Relaxed structures: P63mc CdSe(10-10) on Fm-3m PbS(111)

1 cell of CdSe(10-10) on 2 of PbS(111), with [1-210] along [10-1]; the film is strained by +3.3% and −2.9% in the plane and +0.1% along its normal. The learned potential PET-MAD placed the film on the substrate, for up to three pairs of terminations. DFT then relaxed up to 6 Å on each side of the interface, with the rest of the substrate held and the rest of the film rigid, and the same atoms of each slab alone.

The strained slab of P63mc CdSe(10-10) alone (12 Cd and 12 Se atoms), relaxed in r2SCAN+rVV10:
24
Lattice="4.2033 0 0 0 7.2804 0 0 0 33.6" pbc="T T F"
Se 0.033 1.619 6.601
Cd 0.028 6.525 7.455
Cd 2.134 2.356 7.974
Se 2.129 5.108 8.089
Se 2.131 1.419 10.496
Cd 2.131 6.032 10.591
Cd 0.03 2.345 11.802
Se 0.029 5.021 11.82
Se 0.03 1.379 14.272
Cd 0.029 5.985 14.29
Cd 2.131 2.345 15.553
Se 2.131 5.021 15.571
Se 2.132 1.379 18.023
Cd 2.13 5.985 18.041
Cd 0.03 2.345 19.304
Se 0.029 5.021 19.322
Se 0.03 1.379 21.774
Cd 0.029 5.985 21.793
Cd 2.133 2.389 23.003
Se 2.13 5.056 23.1
Se 2.13 1.467 25.507
Cd 2.135 5.997 25.62
Cd 0.029 2.889 26.143
Se 0.032 5.266 26.999
